Relaxed point defects in CrN2 (P63/mmc)

Each is one defect in a periodic cell, named by the atoms that it adds and removes. Nearby atoms may have rearranged, and its site needn't be the most stable one. Unless it was free, the lattice is the bulk crystal's, which may come from another functional.

One Cr vacancy (Cr39N80), relaxed in r2SCAN:
119
Lattice="-6.785 -2.3504 -7.32 6.785 -2.3504 -7.32 -8.142 -9.4015 0" pbc="T T T"
N -6.712 -11.71 -13.998
N 0 -4.783 -13.998
Cr -6.787 -10.205 -12.809
Cr -4.065 -10.181 -12.806
Cr -2.717 -7.831 -12.809
Cr -1.339 -5.473 -12.807
N -9.568 -11.71 -11.618
N -6.715 -11.712 -11.618
N -5.427 -9.398 -11.647
N -2.712 -9.399 -11.642
N -1.357 -7.056 -11.644
N -4.072 -7.046 -11.65
N 0 -4.782 -11.619
N -2.702 -4.694 -11.645
N -9.496 -11.753 -10.345
N -6.787 -11.753 -10.345
N -4.066 -11.751 -10.31
N -8.142 -9.408 -10.316
N -5.427 -9.397 -10.314
N -2.716 -9.399 -10.307
N -6.787 -7.053 -10.312
N -1.358 -7.056 -10.311
N -4.072 -7.047 -10.316
N -2.709 -4.698 -10.316
N 0 -4.697 -10.346
N 2.71 -4.696 -10.316
Cr -8.142 -10.967 -9.154
Cr -4.078 -8.609 -9.16
Cr -5.428 -6.267 -9.152
Cr -1.359 -3.918 -9.155
Cr 1.359 -3.918 -9.155
Cr -10.864 -10.963 -9.136
Cr -5.418 -10.962 -9.135
Cr -2.712 -10.97 -9.143
Cr -9.496 -8.619 -9.149
Cr -6.788 -8.619 -9.15
Cr -1.359 -8.619 -9.142
Cr -2.713 -6.267 -9.15
Cr 0.001 -6.278 -9.136
Cr -4.071 -3.917 -9.15
Cr 4.072 -3.917 -9.149
N -9.503 -11.751 -7.99
N -6.781 -11.751 -7.99
N -12.221 -11.748 -7.979
N -4.061 -11.747 -7.978
N -10.853 -9.399 -7.982
N -8.142 -9.403 -7.985
N -5.429 -9.398 -7.983
N -2.711 -9.404 -7.951
N -0.005 -9.405 -7.95
N -9.498 -7.05 -7.987
N -6.786 -7.052 -7.989
N -1.357 -7.06 -7.979
N -4.073 -7.046 -7.986
N 1.361 -7.049 -7.983
N -5.427 -4.704 -7.987
N -2.714 -4.7 -7.988
N -0.001 -4.705 -7.991
N 2.715 -4.698 -7.987
N -8.142 -9.405 -6.651
N -2.786 -9.361 -6.678
N -6.787 -7.052 -6.654
N -1.358 -7.065 -6.651
N -9.497 -7.049 -6.652
N -4.073 -7.046 -6.653
N 1.362 -7.049 -6.65
N -8.142 -4.705 -6.652
N -5.425 -4.704 -6.653
N -2.713 -4.7 -6.656
N -0.001 -4.703 -6.657
N 2.714 -4.698 -6.654
N -1.359 -2.351 -6.656
N 1.358 -2.351 -6.655
N -4.084 -2.344 -6.651
N 4.086 -2.344 -6.65
N -10.852 -9.398 -6.649
N -5.431 -9.397 -6.65
Cr -12.23 -10.175 -5.487
Cr -9.5 -10.19 -5.489
Cr -6.784 -10.19 -5.489
Cr -4.052 -10.175 -5.488
Cr -2.712 -7.855 -5.489
Cr -8.141 -7.834 -5.487
Cr -5.433 -7.83 -5.487
Cr -6.784 -5.49 -5.489
Cr -4.062 -5.479 -5.491
Cr -1.357 -5.49 -5.49
Cr 1.352 -5.481 -5.491
Cr -5.444 -3.122 -5.489
Cr -2.719 -3.132 -5.491
Cr -0.002 -3.138 -5.493
Cr 2.721 -3.13 -5.492
N -10.851 -9.4 -4.323
N -8.142 -9.405 -4.326
N -5.432 -9.4 -4.323
N -6.787 -7.052 -4.32
N -1.357 -7.064 -4.326
N -4.07 -7.047 -4.328
N -5.425 -4.702 -4.328
N -2.713 -4.7 -4.326
N -0.002 -4.703 -4.326
N -1.36 -2.353 -4.329
N 1.36 -2.353 -4.33
N -4.081 -2.343 -4.326
N -8.142 -9.406 -2.99
N -5.433 -9.4 -2.991
N -6.783 -7.05 -2.985
N -4.07 -7.047 -2.995
N -5.424 -4.702 -2.995
N -2.713 -4.701 -2.992
N -1.359 -2.354 -2.995
N 1.358 -2.353 -2.997
Cr -6.787 -8.621 -1.823
Cr -5.418 -6.262 -1.839
Cr -4.069 -3.914 -1.83
Cr -1.358 -3.919 -1.83
Cr 0 -1.577 -1.843
N -1.358 -2.355 -0.667
N -8.142 -9.401 -0.631

One interstitial He atom (Cr24HeN48), relaxed in r2SCAN with the lattice free:
73
Lattice="-2.7259 -4.7213 7.3213 -5.4517 0 -7.3213 0 0 -21.964" pbc="T T T"
N -6.819 -2.371 -24.974
N -5.454 -0.009 -24.962
Cr -5.453 -1.615 -23.815
N -5.452 -0.134 -22.653
N -6.819 -2.379 -22.644
N -6.818 -2.376 -21.307
N -4.087 -2.376 -21.312
N -5.451 -0.112 -21.312
Cr -5.452 -3.153 -20.145
Cr -4.085 -0.801 -20.147
Cr -1.368 -0.784 -20.145
N -6.811 -2.365 -18.977
N -4.084 -2.365 -18.987
N -0.006 -0.001 -18.977
N -4.077 -2.359 -17.652
N -5.456 -4.719 -17.65
N -6.805 -2.358 -17.64
Cr -6.803 -3.942 -16.487
Cr -4.091 -3.928 -16.487
Cr -5.415 -1.554 -16.493
Cr -2.719 -1.575 -16.487
N -5.454 -4.72 -15.323
N -4.071 -2.355 -15.323
N -6.699 -2.294 -15.332
N -5.454 -4.718 -13.986
N -2.738 -4.711 -13.986
N -4.074 -2.355 -13.986
N -6.718 -2.305 -13.991
Cr -5.437 -3.141 -12.823
Cr -2.726 -3.148 -12.818
Cr -4.084 -0.784 -12.824
Cr -1.364 -0.803 -12.823
N -8.174 -4.719 -11.67
N -5.45 -4.72 -11.664
N -4.087 -2.355 -11.656
N -2.725 -0.002 -11.664
N -8.168 -4.715 -10.334
N -5.447 -4.719 -10.328
N -4.096 -2.354 -10.319
N -2.726 -0.005 -10.328
Cr -6.811 -3.927 -9.168
Cr -4.102 -3.941 -9.166
Cr -5.487 -1.552 -9.172
Cr -2.725 -1.559 -9.166
N -8.163 -4.709 -8.005
N -5.45 -4.72 -8.002
N -4.204 -2.293 -8.011
N -2.726 -0.002 -8.002
He -2.726 -3.148 -7.501
N -8.166 -4.712 -6.669
N -5.448 -4.721 -6.665
N -4.186 -2.305 -6.669
N -2.727 -0.004 -6.665
Cr -5.466 -3.144 -5.505
Cr -2.726 -3.148 -5.495
Cr -4.102 -0.778 -5.502
Cr -1.353 -0.776 -5.505
N -4.088 -2.365 -4.348
N -1.367 -2.359 -4.348
N -2.728 0 -4.343
N -4.088 -2.372 -3.013
N -1.373 -2.356 -3.013
Cr -6.819 -3.94 -1.844
Cr -4.084 -3.941 -1.847
Cr -2.734 -1.575 -1.847
N -4.086 -2.379 -0.684
N -1.381 -2.354 -0.684
N -1.377 -2.355 0.652
Cr -2.726 -3.148 1.814
N -2.724 -4.715 2.977
N -1.369 -2.362 2.977
N -2.733 -4.712 4.312
N -2.74 -4.709 6.641

One interstitial H atom (Cr18HN36, net moment 1 μB), relaxed in r2SCAN with the lattice free:
55
Lattice="4.0635 7.0825 -0.0082 8.1654 -0.0222 -0.0081 -20.3742 -11.763 -7.3067" pbc="T T T"
N -16.309 -9.395 -6.657
N -13.591 -9.412 -6.671
N -10.868 -9.41 -6.668
N -12.228 -7.055 -6.668
N -9.505 -7.053 -6.667
N -13.593 -4.676 -6.672
N -10.872 -4.692 -6.665
N -8.142 -4.7 -6.653
N -14.951 -7.027 -6.644
Cr -13.588 -7.836 -5.497
Cr -10.865 -7.838 -5.508
Cr -8.144 -7.845 -5.498
Cr -12.224 -5.478 -5.513
Cr -9.511 -5.478 -5.498
Cr -6.788 -5.484 -5.503
Cr -10.882 -3.111 -5.504
Cr -8.161 -3.115 -5.506
Cr -5.437 -3.113 -5.521
N -5.411 -4.689 -4.409
N -6.8 -2.32 -4.351
N 0.01 0.006 -4.359
N -8.158 -4.686 -4.335
N -2.712 -4.711 -4.345
N -4.081 -2.341 -4.345
N -1.359 -2.349 -4.348
N -5.444 0.028 -4.345
N -2.719 0.013 -4.343
N -5.45 -4.711 -3.053
N -8.175 -4.683 -2.994
N -2.719 -4.712 -3.006
N -1.362 -2.352 -3.009
N -6.806 -2.299 -3.015
N -4.085 -2.346 -3.006
N -5.447 0.027 -3.008
N -2.724 -0.003 -3.003
N 0.025 -0.009 -3.023
H -2.302 1.843 -2.882
Cr 2.72 -1.568 -1.851
Cr 1.357 0.792 -1.851
Cr 2.698 3.16 -1.851
Cr -2.725 -1.568 -1.843
Cr 0.011 -1.559 -1.847
Cr -1.297 0.716 -1.818
Cr 4.067 0.783 -1.844
Cr -0.027 3.156 -1.847
Cr 5.39 3.254 -1.826
N 0.02 -0.01 -0.661
N 2.717 0.004 -0.69
N 5.44 -0.016 -0.684
N 6.769 2.343 -0.703
N 1.339 2.377 -0.69
N 4.062 2.372 -0.684
N 2.701 4.731 -0.69
N 8.147 4.706 -0.698
N 5.42 4.757 -0.669

One interstitial Li atom (Cr24LiN48), relaxed in r2SCAN with the lattice free:
73
Lattice="-2.7292 -4.7269 7.3299 -5.458 -0.0001 -7.3298 0.0004 -0.0002 -21.9897" pbc="T T T"
N -5.464 -0.017 -28.657
N -6.826 -2.38 -24.989
N -2.671 -0.044 -24.969
Cr -5.462 -1.597 -23.821
N -6.824 -2.374 -22.664
N -5.462 -0.013 -22.65
N -2.723 -0.017 -22.65
N -6.822 -2.366 -21.327
N -4.084 -2.372 -21.33
N -5.459 -0.007 -21.315
N -2.729 -0.017 -21.315
Cr -5.431 -3.148 -20.184
Cr -4.094 -0.799 -20.158
Cr -1.383 -0.814 -20.165
N -4.084 -2.371 -18.999
N -0.069 -0.053 -19.012
N -5.454 -0.003 -18.996
N -2.736 -0.014 -18.996
Li -6.821 -3.95 -18.497
N -4.091 -2.375 -17.659
N -5.455 -0.004 -17.659
N -2.734 -0.014 -17.659
N -0.054 -0.044 -17.639
Cr -4.081 -3.951 -16.491
Cr -5.45 -1.577 -16.492
Cr -2.728 -1.586 -16.497
Cr -6.821 -3.951 -16.43
N -6.819 -2.369 -15.32
N -4.09 -2.372 -15.336
N -5.453 -0.008 -15.333
N -2.732 -0.01 -15.333
N -6.816 -2.374 -13.985
N -4.098 -2.37 -14
N -5.449 -0.012 -13.996
N -2.731 -0.005 -13.996
Cr -2.752 -3.149 -12.854
Cr -5.456 -3.165 -12.828
Cr -4.09 -0.797 -12.832
Cr -1.366 -0.774 -12.835
N -6.815 -2.381 -11.667
N -4.099 -2.37 -11.669
N -1.364 -2.293 -11.683
N -5.446 -0.012 -11.668
N -2.732 -0.003 -11.668
N -6.816 -2.38 -10.329
N -4.093 -2.375 -10.329
N -1.363 -2.31 -10.31
N -5.449 -0.014 -10.329
N -2.729 -0.004 -10.329
Cr -6.821 -3.951 -9.166
Cr -4.104 -3.95 -9.162
Cr -5.457 -1.588 -9.167
Cr -2.733 -1.577 -9.161
N -6.82 -2.38 -8.003
N -4.096 -2.375 -8.007
N -5.455 -0.015 -8.004
N -2.725 -0.009 -8.004
N -6.824 -2.381 -6.666
N -4.093 -2.383 -6.67
N -2.718 -0.015 -6.668
Cr -5.46 -3.163 -5.502
Cr -2.726 -3.162 -5.498
Cr -4.091 -0.827 -5.524
Cr -1.339 -0.809 -5.505
N -2.655 -0.051 -4.353
N -6.826 -2.383 -4.338
N -4.092 -2.383 -4.339
N -4.092 -2.376 -3
Cr -6.821 -3.951 -1.835
Cr -4.091 -3.95 -1.837
Cr -2.722 -1.598 -1.832
N -4.09 -2.378 -0.677
Cr -2.726 -3.165 1.828

One interstitial O atom (Cr24N48O), relaxed in r2SCAN with the lattice free:
73
Lattice="-2.7324 -4.7309 7.3119 -5.4669 -0.0521 -7.3466 -0.0287 -0.1102 -22.0186" pbc="T T T"
Cr -5.498 -1.704 -23.886
N -4.126 -2.466 -21.378
O -7.517 -4.296 -21.205
Cr -5.476 -3.201 -20.205
Cr -4.116 -0.874 -20.204
Cr -1.464 -0.92 -20.206
N -4.123 -2.456 -19.042
N -5.52 -4.852 -17.752
N -4.128 -2.459 -17.703
N -1.406 -2.471 -17.69
Cr -6.872 -4.057 -16.568
Cr -4.174 -4.061 -16.59
Cr -5.477 -1.665 -16.526
Cr -2.757 -1.668 -16.524
N -5.518 -4.849 -15.407
N -4.111 -2.465 -15.37
N -1.381 -2.388 -15.347
N -5.513 -4.832 -14.067
N -6.826 -2.462 -14.042
N -4.1 -2.424 -14.028
N -1.321 -2.245 -14.019
Cr -5.461 -3.253 -12.881
Cr -4.138 -0.83 -12.859
Cr -2.728 -2.989 -12.766
Cr -1.357 -0.768 -12.849
N -5.491 -4.829 -11.711
N -2.779 -4.788 -11.749
N -6.845 -2.466 -11.73
N -4.132 -2.394 -11.678
N -1.344 -2.336 -11.663
N -5.487 -4.824 -10.375
N -2.771 -4.813 -10.41
N -4.126 -2.433 -10.35
N -1.371 -2.382 -10.333
Cr -5.517 -1.721 -9.256
Cr -6.863 -4.035 -9.214
Cr -4.114 -4.026 -9.216
Cr -2.754 -1.622 -9.186
N -2.75 -4.789 -8.055
N -5.487 -4.802 -8.046
N -4.118 -2.45 -8.049
N -1.377 -2.416 -8.032
N -2.727 -0.054 -8.005
N -5.642 -0.359 -6.877
N -5.489 -4.774 -6.706
N -2.731 -4.757 -6.715
N -4.098 -2.462 -6.71
N -2.641 -0.061 -6.68
Cr -4.085 -0.911 -5.559
Cr -5.485 -3.206 -5.535
Cr -2.734 -3.203 -5.539
Cr -1.349 -0.824 -5.528
N -5.497 -4.761 -4.37
N -2.732 -4.754 -4.367
N -4.102 -2.429 -4.359
N -5.496 -4.764 -3.033
N -2.749 -4.765 -3.031
N -4.115 -2.405 -3.029
N -1.4 -2.421 -3.049
N -0.033 -0.027 -3.032
Cr -6.859 -4.006 -1.862
Cr -4.122 -3.977 -1.866
Cr -2.754 -1.604 -1.871
N -0.13 -0.176 -0.845
N -2.753 -4.765 -0.706
N -4.112 -2.383 -0.699
N -1.41 -2.42 -0.7
N -2.745 -4.749 0.629
N -1.411 -2.415 0.641
Cr -2.752 -3.167 1.807
N -5.486 -4.75 2.934
N -2.756 -4.741 2.954
N -1.388 -2.371 2.989

One interstitial B atom (BCr24N48, net moment 3 μB), relaxed in r2SCAN with the lattice free:
73
Lattice="-2.733 -4.7506 7.3543 -5.4663 0.0001 -7.3543 -0.0003 0.0005 -22.0626" pbc="T T T"
N -5.381 -0.05 -26.401
N -6.825 -2.374 -25.066
Cr -5.457 -1.587 -23.887
N -5.462 -0.022 -22.723
N -4.08 -2.359 -21.386
N -5.458 -0.027 -21.387
Cr -5.446 -3.126 -20.209
Cr -4.099 -0.797 -20.217
Cr -1.409 -0.796 -20.21
N -6.832 -2.375 -19.045
N -4.093 -2.368 -19.045
N -5.458 -0.013 -19.041
N -2.742 0 -19.047
N -5.463 -4.738 -17.684
N -6.829 -2.382 -17.709
N -4.103 -2.369 -17.71
N -5.453 -0.003 -17.707
N -2.738 -0.012 -17.712
N -0.006 -0.006 -17.685
Cr -4.127 -3.937 -16.563
Cr -6.838 -3.959 -16.528
Cr -5.464 -1.578 -16.539
Cr -2.736 -1.585 -16.54
N -5.481 -4.743 -15.367
N -6.823 -2.378 -15.366
N -4.11 -2.365 -15.372
N -1.364 -2.37 -15.37
N -2.736 -0.022 -15.374
N -5.489 -4.741 -14.031
N -2.915 -4.635 -14.04
N -6.826 -2.37 -14.026
N -4.114 -2.358 -14.034
N -1.365 -2.369 -14.032
N -2.738 -0.029 -14.036
Cr -5.466 -3.168 -12.859
Cr -2.75 -3.129 -12.854
Cr -4.095 -0.797 -12.859
Cr -1.364 -0.799 -12.858
N -4.105 -2.376 -11.686
N -2.727 -0.014 -11.683
N -4.1 -2.392 -10.352
N -2.716 -0.003 -10.35
Cr -6.824 -3.961 -9.185
Cr -4.101 -4 -9.209
Cr -5.487 -1.598 -9.193
Cr -2.708 -1.602 -9.191
N -8.176 -4.746 -8.018
N -4.098 -2.493 -8.044
Cr -4.096 -0.79 -6.909
N -8.168 -4.742 -6.68
N -4.097 -2.584 -6.687
Cr -5.484 -3.227 -5.498
Cr -2.707 -3.225 -5.498
Cr -1.317 -0.792 -5.501
B -4.096 -0.773 -4.777
N -8.189 -4.743 -4.335
N -6.825 -2.378 -4.34
N -1.366 -2.375 -4.339
N -4.092 -2.261 -4.349
N -2.816 -0.042 -4.338
N -4.086 -2.373 -2.986
N -1.369 -2.375 -3.003
Cr -4.062 -3.94 -1.858
Cr -6.828 -3.934 -1.842
Cr -2.729 -1.575 -1.823
N -5.369 -4.697 -0.686
N -4.082 -2.367 -0.661
N -1.37 -2.379 -0.659
N -5.278 -4.634 0.668
N -1.365 -2.373 0.681
Cr -2.727 -3.167 1.849
N -2.738 -4.744 4.354
N -2.822 -4.696 6.668

One interstitial C atom (CCr24N48, net moment 2 μB), relaxed in r2SCAN with the lattice free:
73
Lattice="-2.7195 -4.7586 7.3621 -5.4414 -0.009 -7.3685 -0.0022 -0.0272 -22.104" pbc="T T T"
N -5.436 -0.044 -28.834
N -5.426 -0.073 -26.568
N -5.331 -0.064 -25.211
N -2.827 -0.056 -25.207
Cr -5.435 -1.677 -23.952
N -2.599 -0.124 -22.734
N -4.084 -2.411 -21.437
N -2.658 -0.076 -21.389
Cr -5.452 -3.192 -20.277
Cr -4.079 -0.836 -20.252
Cr -1.344 -0.848 -20.266
N -4.089 -2.413 -19.094
N -2.708 -0.035 -19.096
N -4.091 -2.408 -17.753
N -1.365 -2.413 -17.762
N -2.714 -0.029 -17.76
C -6.8 -4.652 -17.34
Cr -4.065 -4.003 -16.596
Cr -2.718 -1.609 -16.59
Cr -5.416 -1.531 -16.592
Cr -6.8 -3.841 -15.692
N -4.08 -2.399 -15.421
N -1.371 -2.416 -15.415
N -0.12 -0.116 -15.366
N -2.731 -0.022 -15.417
N -4.074 -2.398 -14.08
N -1.368 -2.395 -14.072
N -2.732 -0.021 -14.079
N -0.06 -0.063 -14.021
Cr -5.421 -3.192 -12.897
Cr -2.714 -3.198 -12.915
Cr -4.085 -0.809 -12.905
Cr -1.387 -0.813 -12.891
N -6.793 -2.385 -11.734
N -4.071 -2.407 -11.733
N -1.367 -2.372 -11.686
N -6.79 -2.398 -10.396
N -4.068 -2.404 -10.392
N -1.361 -2.281 -10.388
Cr -6.788 -3.972 -9.228
Cr -4.095 -4.002 -9.23
Cr -5.44 -1.601 -9.23
Cr -2.741 -1.524 -9.23
N -6.789 -2.41 -8.053
N -4.076 -2.399 -8.069
N -5.432 -0.015 -8.063
N -1.355 -2.087 -7.997
N -6.798 -2.404 -6.713
N -4.077 -2.405 -6.73
N -1.348 -2.289 -6.663
Cr -4.071 -0.824 -5.591
Cr -5.442 -3.196 -5.55
Cr -2.721 -3.18 -5.538
Cr -1.345 -0.769 -5.526
N -2.724 -0.027 -4.459
N -5.454 -4.764 -4.373
N -2.72 -4.766 -4.367
N -6.796 -2.398 -4.367
N -4.076 -2.409 -4.382
N -5.457 -4.743 -3.037
N -2.704 -4.743 -3.033
N -4.076 -2.442 -3.045
Cr -6.809 -3.961 -1.861
Cr -4.077 -3.965 -1.863
Cr -2.723 -1.648 -1.849
N -5.454 -4.725 -0.697
N -2.697 -4.725 -0.684
N -4.079 -2.405 -0.674
N -5.44 -4.74 0.636
N -2.707 -4.741 0.656
Cr -2.718 -3.177 1.833
N -2.716 -4.756 3
N -2.72 -4.761 4.337

One interstitial Co atom (CoCr24N48, net moment 1 μB), relaxed in r2SCAN with the lattice free:
73
Lattice="-2.7357 -4.7384 7.3758 -5.4714 0 -7.3758 0 0 -22.1274" pbc="T T T"
N -5.479 -0.025 -28.85
N -6.848 -2.394 -25.153
N -2.623 -0.074 -25.146
Cr -5.484 -1.616 -23.97
N -2.711 -0.027 -22.761
N -4.084 -2.37 -21.477
N -2.722 -0.026 -21.428
Cr -5.427 -3.143 -20.335
Cr -4.104 -0.802 -20.279
Cr -1.394 -0.833 -20.304
N -4.095 -2.378 -19.119
N -0.125 -0.09 -19.143
N -2.748 -0.02 -19.113
Co -6.838 -3.961 -18.539
N -4.106 -2.383 -17.774
N -0.108 -0.077 -17.77
N -2.749 -0.018 -17.774
Cr -4.073 -3.961 -16.595
Cr -5.458 -1.564 -16.595
Cr -2.739 -1.592 -16.605
Cr -6.838 -3.961 -16.345
N -4.105 -2.373 -15.436
N -1.375 -2.381 -15.435
N -5.463 -0.001 -15.43
N -2.747 -0.012 -15.43
N -0.023 -0.025 -15.385
N -6.832 -2.364 -14.052
N -4.12 -2.371 -14.101
N -1.373 -2.366 -14.099
N -5.459 -0.005 -14.091
N -2.745 -0.006 -14.091
N -0.017 -0.016 -14.052
Cr -2.78 -3.148 -12.959
Cr -5.468 -3.172 -12.904
Cr -4.103 -0.796 -12.917
Cr -1.379 -0.762 -12.928
N -1.37 -2.232 -11.768
N -6.824 -2.389 -11.737
N -4.108 -2.377 -11.743
N -5.45 -0.012 -11.743
N -8.203 -4.734 -10.398
N -6.825 -2.391 -10.398
N -4.099 -2.384 -10.399
N -1.368 -2.254 -10.394
N -5.453 -0.015 -10.402
Cr -6.838 -3.961 -9.227
Cr -4.132 -3.964 -9.219
Cr -5.467 -1.595 -9.229
Cr -2.749 -1.567 -9.219
N -6.831 -2.392 -8.054
N -4.108 -2.388 -8.06
N -5.465 -0.019 -8.059
N -2.73 -0.004 -8.059
N -1.365 -2.353 -8.009
N -6.837 -2.394 -6.715
N -4.101 -2.402 -6.725
N -2.718 -0.013 -6.723
Cr -4.099 -0.853 -5.583
Cr -1.325 -0.811 -5.552
Cr -5.474 -3.174 -5.541
Cr -2.734 -3.169 -5.528
N -5.479 -4.734 -4.367
N -2.734 -4.735 -4.361
N -6.847 -2.398 -4.367
N -4.103 -2.389 -4.368
N -2.603 -0.083 -4.392
N -5.476 -4.735 -3.026
N -4.101 -2.377 -3.023
Cr -6.838 -3.961 -1.851
Cr -4.1 -3.956 -1.853
Cr -2.716 -1.616 -1.844
N -4.093 -2.383 -0.684
Cr -2.729 -3.173 1.835
